Relaxed structures from a DFT study of Si on Al's site in a stack of amorphous Al2O3 between TiN(001) electrodes with 5.2 more O per nm²

They can include metastable forms and reference structures, such as a clean host or a free molecule. Learned potentials proposed many of the starting structures, and made any amorphous part.

A periodic cell (Al67N65O114SiTi65), relaxed in r2SCAN:
312
Lattice="10.79 0 0 0 10.79 0 0.1492 -0.0123 27.499" pbc="T T T"
Ti 8.818 4.15 0.009
N 0.964 0.535 0.137
N 9.302 2.173 0.135
N 2.659 2.973 0.149
N 6.794 3.816 0.144
N 0.161 4.603 0.109
Ti 2.302 5.023 0.077
N 4.316 5.457 0.1
N 8.474 6.345 0.118
Ti 10.612 6.842 0.091
Ti 8.056 8.477 0.067
N 7.619 10.456 0.146
N 5.142 1.312 0.153
N 1.827 7.15 0.24
N 5.934 7.948 0.196
N 10.111 8.835 0.185
N 3.486 9.608 0.206
N 8.867 4.229 2.141
N 9.699 0.096 2.203
Ti 0.971 0.529 2.231
N 3.064 0.909 2.211
Ti 5.137 1.336 2.212
N 7.208 1.741 2.205
Ti 9.29 2.131 2.218
N 0.577 2.57 2.19
Ti 2.679 2.964 2.228
N 4.722 3.393 2.236
Ti 6.763 3.79 2.217
Ti 0.167 4.6 2.2
N 2.239 5.05 2.192
Ti 4.323 5.457 2.245
N 6.379 5.889 2.17
Ti 8.441 6.314 2.199
N 10.536 6.728 2.192
N 3.893 7.544 2.231
Ti 5.919 7.968 2.226
N 8.034 8.394 2.182
N 1.405 9.23 2.225
Ti 3.479 9.632 2.239
N 5.548 10.044 2.212
Ti 7.622 10.482 2.236
Ti 1.857 7.154 2.26
Ti 10.124 8.855 2.261
Ti 9.704 0.087 4.336
N 0.985 0.497 4.332
N 5.137 1.319 4.325
N 9.288 2.154 4.32
N 2.645 2.983 4.331
N 6.794 3.814 4.326
Ti 8.873 4.236 4.328
N 0.156 4.647 4.321
Ti 2.225 5.06 4.32
Ti 6.384 5.883 4.331
N 8.456 6.308 4.318
Ti 10.527 6.722 4.302
N 5.965 7.964 4.336
Ti 8.04 8.384 4.31
Ti 1.397 9.209 4.338
N 3.474 9.621 4.34
N 7.627 10.457 4.336
Ti 3.065 0.901 4.354
Ti 7.21 1.74 4.356
Ti 0.575 2.574 4.359
Ti 4.721 3.393 4.379
N 4.305 5.471 4.352
N 1.814 7.136 4.354
Ti 3.886 7.551 4.375
N 10.114 8.802 4.354
Ti 5.549 10.037 4.351
Ti 0.98 0.47 6.442
Ti 5.131 1.291 6.423
Ti 9.311 2.126 6.43
Ti 2.629 2.98 6.432
Ti 6.8 3.823 6.445
Ti 0.147 4.676 6.427
Ti 8.482 6.351 6.423
Ti 5.988 7.972 6.43
Ti 3.466 9.61 6.433
Ti 7.652 10.43 6.429
N 9.707 0.074 6.468
N 3.056 0.899 6.489
N 7.218 1.728 6.482
N 0.569 2.577 6.493
N 4.714 3.391 6.496
N 8.874 4.236 6.484
N 2.219 5.061 6.492
Ti 4.285 5.484 6.468
N 6.388 5.893 6.492
N 10.519 6.727 6.453
Ti 1.769 7.139 6.465
N 3.89 7.547 6.507
N 8.044 8.385 6.487
Ti 10.107 8.798 6.474
N 1.392 9.205 6.479
N 5.556 10.03 6.478
N 1.021 0.498 8.495
N 5.123 1.303 8.487
N 9.296 2.155 8.484
N 2.642 2.966 8.518
N 6.802 3.802 8.487
N 4.321 5.476 8.546
N 8.439 6.334 8.512
N 1.779 7.121 8.495
N 5.995 7.952 8.52
N 10.088 8.797 8.543
N 3.477 9.61 8.506
Ti 7.238 1.674 8.594
Ti 4.659 3.313 8.586
Ti 8.885 4.223 8.603
N 0.124 4.679 8.578
Ti 6.463 5.927 8.641
N 7.639 10.46 8.556
Ti 3.051 0.868 8.698
Ti 0.586 2.568 8.669
Ti 2.149 5.097 8.747
Ti 3.917 7.587 8.663
Ti 5.535 10.035 8.748
Ti 1.406 9.177 8.822
Ti 9.767 0.095 8.887
Ti 8 8.437 8.872
Ti 10.427 6.758 8.988
O 7.119 2.058 10.444
O 4.93 3.552 10.506
O 2.51 5.161 10.517
O 6.334 5.454 10.519
O 3.944 7.304 10.542
O 1.581 8.983 10.527
O 5.493 9.938 10.542
O 10.03 0.173 10.562
O 3.108 0.94 10.621
O 0.526 2.648 10.59
O 8.513 4.119 10.572
Al 4.405 5.51 10.731
O 10.11 6.883 10.707
Si 6.725 3.749 10.799
O 7.876 8.514 10.795
Al 9.951 3.496 11.486
Al 1.919 1.926 11.591
Al 2.664 8.1 11.576
Al 4.375 0.182 11.748
Al 9.234 7.955 11.841
Al 6.838 9.65 11.918
Al 7.387 1.488 12.175
O 2.664 3.368 12.236
Al 1.905 5 12.282
O 8.285 10.671 12.329
Al 10.119 0.059 12.391
O 9.083 2.267 12.433
O 6.455 3.238 12.412
O 3.599 9.408 12.359
O 6.02 0.385 12.451
O 0.145 4.572 12.454
O 4.459 5.241 12.479
O 1.982 6.798 12.541
O 10.437 9.076 12.525
O 1.04 0.886 12.686
Al 4.473 3.341 12.682
O 4.089 1.525 12.973
O 6.051 8.609 13.225
O 8.612 7.777 13.519
Al 4.397 8.784 13.809
O 10.031 0.554 14.236
Al 9.297 2.462 14.192
Al 4.838 5.658 14.232
Al 10.418 8.34 14.162
O 8.949 4.252 14.309
Al 10.779 4.651 14.347
O 1.925 4.954 14.294
O 10.709 6.551 14.441
Al 1.958 6.862 14.431
O 3.845 7.189 14.369
O 1.474 8.634 14.41
Al 0.983 1.276 14.482
O 4.437 3.89 14.478
O 6.556 6.127 14.486
Al 7.119 7.973 14.517
O 0.174 2.845 14.588
Al 4.041 1.079 14.69
O 2.585 2.03 14.904
O 3.845 10.086 14.921
O 7.996 1.61 15.02
Al 2.829 3.722 15.255
Al 7.819 5.154 15.267
O 7.411 9.715 15.31
Al 8.859 10.707 15.408
Al 2.269 9.551 15.647
O 9.878 9.09 15.684
O 1.338 0.2 15.893
O 5.212 1.505 15.938
Al 6.763 2.284 15.997
O 1.535 6.837 16.206
O 6.087 7.965 16.182
O 6.964 3.988 16.269
O 8.685 6.343 16.305
Al 10.545 6.457 16.275
O 10.708 4.718 16.352
O 4.356 5.543 16.511
O 2.358 3.71 17.006
Al 6.9 9.359 16.97
O 8.902 0.119 17.25
Al 5.452 6.68 17.163
O 2.793 8.826 17.196
Al 0.621 3.645 17.509
Al 9.803 9.251 17.473
Al 1.322 0.705 17.645
O 10.81 1.977 17.562
O 6.969 1.911 17.748
O 3.283 0.878 17.815
Al 5.094 1.436 17.828
Al 1.722 7.437 17.816
O 10.525 7.476 17.842
Al 3.608 4.697 17.889
O 8.147 8.518 17.945
Al 8.279 6.743 17.992
O 0.559 9.899 18.029
O 5.662 10.204 17.986
Al 6.864 3.857 18.148
O 6.737 5.868 18.132
O 4.866 3.342 18.176
Al 4.136 9.251 18.209
Al 9.008 1.686 18.272
O 8.723 3.545 18.37
O 2.353 5.899 18.497
O 4.721 7.594 18.498
O 0.38 3.972 19.32
O 9.187 6.167 19.463
O 1.47 0.728 19.552
Al 3.201 1.026 19.614
O 1.437 7.868 19.628
O 5.028 1.269 19.747
Al 9.454 4.411 19.695
O 4.319 5.277 19.79
Al 0.94 9.798 19.784
O 3.729 9.906 19.813
O 6.62 3.795 19.906
Al 10.446 7.431 19.89
O 9.202 1.241 20.038
Al 4.852 3.368 20.14
Al 5.275 6.894 20.099
O 9.992 9.213 20.078
O 3.063 2.776 20.183
Al 2.756 6.289 20.177
Al 5.644 10.311 20.246
O 6.205 8.526 20.378
Al 1.527 3.482 20.624
Al 8.83 10.343 21.006
O 3.751 7.471 21.091
O 7.099 0.163 21.183
O 1.86 5.147 21.208
O 8.914 3.904 21.323
O 6.542 6.205 21.271
O 1.664 9.787 21.424
Al 6.903 4.393 21.534
Al 9.639 2.124 21.646
O 10.64 6.859 21.636
Al 3.385 9.175 21.614
Al 6.968 7.857 21.813
O 0.559 2.676 21.854
O 5.338 3.465 21.926
O 4.89 10.105 21.935
O 8.486 8.702 22.034
O 9.893 0.33 22.248
Al 0.931 5.766 22.536
Al 6.031 0.407 22.686
Al 0.662 10.452 22.735
Al 9.746 7.798 22.866
O 7.284 4.636 23.282
O 4.718 1.379 23.44
O 9.03 2.449 23.396
O 1.631 0.923 23.524
Al 4.498 3.327 23.538
O 2.756 3.526 23.464
O 6.413 7.743 23.512
O 0.227 8.874 23.493
O 3.034 9.434 23.476
Al 1.241 2.715 23.618
Al 9.01 4.323 23.632
O 0.136 4.572 23.611
O 2 6.72 23.573
O 9.013 6.451 23.724
O 4.684 5.287 23.8
O 7.331 10.635 23.803
Al 3.301 0.377 23.987
Al 6.281 5.955 23.97
Al 1.824 8.371 24.218
Al 8.528 1.079 24.439
Al 3.236 5.852 24.562
Al 6.952 9.053 24.635
O 0.685 2.87 25.438
O 4.868 3.312 25.407
O 9.712 0.252 25.462
O 9.194 4.52 25.522
Al 0.331 4.756 25.502
Al 8.748 6.473 25.514
O 3.775 7.284 25.516
O 7.447 1.817 25.613
O 6.903 6.015 25.62
O 8.227 8.291 25.619
O 5.67 9.713 25.617
O 3.25 0.755 25.672
O 2.133 5.084 25.7
O 10.624 6.549 25.756
O 1.573 9.086 25.752
Ti 4.883 3.356 27.114
Ti 9.853 0.096 27.216
Ti 7.327 1.712 27.336
Ti 0.746 2.506 27.268
Ti 3.983 7.531 27.259
Ti 3.232 0.898 27.381
Ti 5.647 9.989 27.353
Ti 6.474 5.898 27.468
Ti 1.556 9.249 27.464

A periodic cell (Al67N65O114SiTi65), relaxed in r2SCAN:
312
Lattice="10.79 0 0 0 10.79 0 0.1492 -0.0123 27.499" pbc="T T T"
Ti 8.79 4.159 0.028
N 9.281 2.195 0.144
N 6.777 3.837 0.144
N 0.138 4.618 0.126
Ti 2.287 5.049 0.087
N 4.287 5.507 0.068
N 8.46 6.371 0.125
Ti 10.592 6.865 0.105
Ti 8.051 8.506 0.073
N 7.594 10.474 0.15
N 0.949 0.561 0.151
N 5.126 1.329 0.161
N 2.644 2.992 0.157
N 1.814 7.176 0.238
N 5.905 7.97 0.188
N 10.094 8.858 0.193
N 3.47 9.619 0.208
N 8.847 4.252 2.148
N 9.68 0.117 2.205
Ti 0.959 0.553 2.245
N 3.047 0.93 2.219
Ti 5.114 1.353 2.217
N 7.187 1.763 2.207
Ti 9.275 2.148 2.228
N 0.559 2.592 2.197
Ti 2.659 2.992 2.233
N 4.701 3.42 2.219
Ti 6.739 3.815 2.219
Ti 0.149 4.622 2.206
N 2.218 5.075 2.197
Ti 4.301 5.496 2.243
N 6.358 5.916 2.159
Ti 8.421 6.341 2.2
N 10.518 6.75 2.202
N 3.873 7.572 2.247
Ti 5.894 7.994 2.222
N 8.013 8.418 2.19
N 1.388 9.252 2.236
Ti 3.463 9.644 2.241
N 5.527 10.065 2.224
Ti 7.597 10.502 2.243
Ti 1.842 7.177 2.268
Ti 10.105 8.878 2.277
Ti 9.68 0.109 4.339
N 0.966 0.519 4.336
N 5.118 1.351 4.334
N 9.266 2.178 4.32
N 2.632 3.009 4.341
Ti 4.702 3.423 4.35
N 6.77 3.842 4.321
Ti 8.849 4.264 4.346
N 0.139 4.672 4.325
Ti 2.212 5.087 4.324
Ti 6.355 5.912 4.307
N 8.433 6.332 4.324
Ti 10.512 6.744 4.311
N 5.943 7.989 4.344
Ti 8.018 8.398 4.328
Ti 1.383 9.231 4.35
N 7.608 10.482 4.338
Ti 3.05 0.927 4.37
Ti 7.185 1.766 4.356
Ti 0.559 2.602 4.369
N 4.287 5.497 4.358
N 1.796 7.161 4.362
Ti 3.867 7.576 4.388
N 10.096 8.824 4.361
N 3.454 9.648 4.35
Ti 5.528 10.067 4.372
Ti 0.952 0.495 6.441
Ti 5.115 1.356 6.435
Ti 9.279 2.146 6.423
Ti 6.746 3.869 6.432
Ti 0.137 4.702 6.436
Ti 8.447 6.363 6.441
Ti 3.455 9.643 6.447
Ti 7.625 10.453 6.437
N 9.682 0.098 6.471
N 3.041 0.931 6.5
N 7.194 1.762 6.47
N 0.556 2.603 6.49
Ti 2.646 3.021 6.456
N 4.7 3.426 6.493
N 8.85 4.258 6.491
N 2.205 5.088 6.497
Ti 4.288 5.493 6.489
N 6.362 5.923 6.457
N 10.498 6.746 6.464
Ti 1.757 7.162 6.479
N 3.872 7.575 6.519
Ti 5.959 7.981 6.453
N 8.021 8.406 6.513
Ti 10.095 8.822 6.465
N 1.377 9.23 6.489
N 5.534 10.066 6.519
N 0.971 0.518 8.497
N 5.116 1.357 8.526
N 9.285 2.182 8.47
N 2.634 2.998 8.506
N 6.775 3.835 8.479
Ti 8.829 4.238 8.546
N 8.425 6.334 8.525
N 1.754 7.147 8.496
N 5.958 8.029 8.53
N 10.071 8.819 8.547
N 3.476 9.645 8.536
N 7.615 10.465 8.52
Ti 3.039 0.906 8.647
Ti 7.198 1.742 8.592
Ti 0.564 2.576 8.596
N 0.109 4.69 8.589
N 4.293 5.493 8.553
Ti 3.892 7.648 8.664
Ti 5.549 10.086 8.725
Ti 4.717 3.375 8.835
Ti 2.145 5.11 8.763
Ti 6.423 5.926 8.815
Ti 7.997 8.45 8.757
Ti 1.357 9.209 8.824
Ti 9.71 0.12 8.887
Ti 10.426 6.754 8.966
O 7.299 1.746 10.427
O 0.614 2.633 10.549
O 2.456 5.212 10.54
O 6.152 5.909 10.514
O 3.844 7.383 10.538
O 1.503 9.025 10.541
O 9.856 0.174 10.596
O 3.004 0.865 10.569
O 4.706 3.624 10.636
O 8.648 4.004 10.717
O 10.152 6.838 10.707
O 5.598 10.191 10.734
Al 4.377 5.611 10.763
O 7.934 8.499 10.772
Al 10.255 3.611 11.426
Si 7.829 2.78 11.496
Al 1.914 1.878 11.575
Al 2.585 8.14 11.589
Al 4.247 0.12 11.684
Al 9.252 7.885 11.811
Al 6.835 9.447 11.827
O 9.252 2.325 12.343
O 2.524 3.354 12.298
Al 1.996 5.073 12.328
Al 10.029 0.061 12.37
O 3.539 9.412 12.382
Al 4.332 3.384 12.508
O 0.22 4.674 12.507
O 4.292 5.283 12.514
O 8.005 10.665 12.511
O 1.949 6.857 12.59
O 10.34 9.102 12.557
O 0.973 0.843 12.652
O 4.17 1.591 12.672
O 6.728 2.693 12.691
O 6.078 8.395 13.103
Al 6.95 0.978 13.366
O 8.646 7.663 13.505
O 5.56 10.777 13.534
Al 4.487 8.874 13.807
O 9.958 0.59 14.236
Al 9.362 2.437 14.176
Al 10.422 8.273 14.159
O 9 4.191 14.317
O 1.989 4.956 14.311
Al 4.794 5.634 14.307
Al 1.038 1.203 14.44
O 4.46 3.81 14.375
Al 10.846 4.648 14.37
O 6.57 6.025 14.45
O 3.879 7.24 14.378
Al 7.126 7.844 14.445
Al 4.223 0.904 14.488
O 10.73 6.516 14.475
Al 2.022 6.888 14.46
O 1.427 8.623 14.45
O 0.259 2.808 14.576
O 2.7 1.835 14.703
O 7.849 1.601 14.841
O 3.764 10.01 15.005
Al 2.829 3.538 15.06
Al 7.859 5.118 15.256
O 7.471 9.673 15.271
Al 8.975 10.551 15.461
O 9.924 9.024 15.72
Al 2.231 9.523 15.701
O 1.283 0.191 15.903
O 5.203 1.501 15.895
Al 6.732 2.293 16.009
O 6.143 7.893 16.125
O 1.574 6.791 16.229
O 7.017 3.965 16.272
O 10.728 4.689 16.345
O 8.716 6.31 16.295
Al 10.577 6.435 16.288
O 4.436 5.527 16.384
O 2.371 3.614 16.833
Al 6.904 9.302 16.915
O 8.947 0.105 17.239
Al 5.501 6.643 17.154
O 2.789 8.781 17.247
Al 0.658 3.6 17.465
Al 9.838 9.199 17.546
O 10.829 1.949 17.563
Al 1.351 0.69 17.658
O 6.965 1.883 17.723
Al 3.606 4.61 17.662
O 3.268 0.895 17.811
Al 5.09 1.371 17.79
Al 1.78 7.36 17.843
O 10.552 7.443 17.849
O 8.154 8.488 17.925
O 5.647 10.167 17.864
Al 8.309 6.707 17.984
O 6.777 5.818 18.104
O 0.596 9.882 18.052
O 4.866 3.377 18.16
Al 6.891 3.834 18.156
Al 4.168 9.198 18.214
Al 9.062 1.656 18.295
O 8.744 3.493 18.368
O 2.496 5.808 18.467
O 4.794 7.551 18.5
O 0.424 3.94 19.272
O 9.22 6.121 19.444
O 1.499 0.727 19.572
Al 3.241 1.012 19.616
O 1.473 7.75 19.638
O 5.069 1.215 19.689
Al 9.493 4.369 19.679
Al 0.962 9.799 19.807
O 3.765 9.881 19.805
O 6.639 3.787 19.903
Al 10.473 7.385 19.912
O 9.251 1.202 20.048
O 4.398 5.299 19.973
O 10.011 9.176 20.04
O 3.11 2.763 20.197
Al 4.852 3.472 20.153
Al 2.819 6.243 20.192
Al 5.311 6.899 20.164
Al 5.665 10.317 20.291
O 6.239 8.539 20.414
Al 1.554 3.456 20.595
Al 8.879 10.324 21.042
O 3.778 7.484 21.101
O 7.136 0.163 21.212
O 1.845 5.122 21.174
O 8.949 3.855 21.296
O 6.639 6.213 21.281
O 1.693 9.751 21.427
Al 6.959 4.376 21.534
O 10.616 6.839 21.644
Al 3.409 9.169 21.64
Al 9.699 2.095 21.671
Al 7.048 7.862 21.831
O 0.611 2.689 21.867
O 5.386 3.446 21.937
O 4.888 10.158 21.947
O 8.556 8.719 22.061
O 9.99 0.3 22.249
Al 0.909 5.735 22.506
Al 6.056 0.438 22.705
Al 0.749 10.397 22.806
Al 9.81 7.807 22.924
O 7.323 4.623 23.284
O 9.051 2.424 23.401
O 1.706 0.954 23.51
O 4.742 1.407 23.471
O 2.008 6.648 23.511
O 6.435 7.763 23.506
O 0.336 8.815 23.541
O 3.069 9.432 23.494
Al 1.29 2.745 23.646
Al 4.561 3.34 23.561
O 2.79 3.674 23.553
O 0.128 4.561 23.619
Al 9.025 4.291 23.679
O 9.008 6.476 23.746
O 4.742 5.292 23.797
O 7.341 10.646 23.823
Al 3.347 0.367 24.015
Al 6.328 5.968 23.961
Al 2.018 8.252 24.339
Al 8.531 1.085 24.476
Al 3.177 5.654 24.456
Al 6.948 9.065 24.648
O 0.688 2.874 25.445
O 4.868 3.333 25.426
O 3.555 7.294 25.402
O 9.716 0.26 25.484
O 9.188 4.52 25.536
Al 0.309 4.764 25.531
Al 8.741 6.495 25.531
O 7.436 1.839 25.618
O 6.906 6.038 25.621
O 8.223 8.316 25.631
O 5.637 9.709 25.605
O 3.257 0.774 25.688
O 2.095 5.083 25.725
O 10.616 6.559 25.771
O 1.577 9.147 25.757
Ti 4.871 3.382 27.137
Ti 9.838 0.118 27.245
Ti 3.915 7.539 27.165
Ti 7.305 1.728 27.346
Ti 0.734 2.522 27.287
Ti 3.219 0.926 27.397
Ti 5.619 9.993 27.351
Ti 6.449 5.938 27.48
Ti 1.53 9.28 27.467
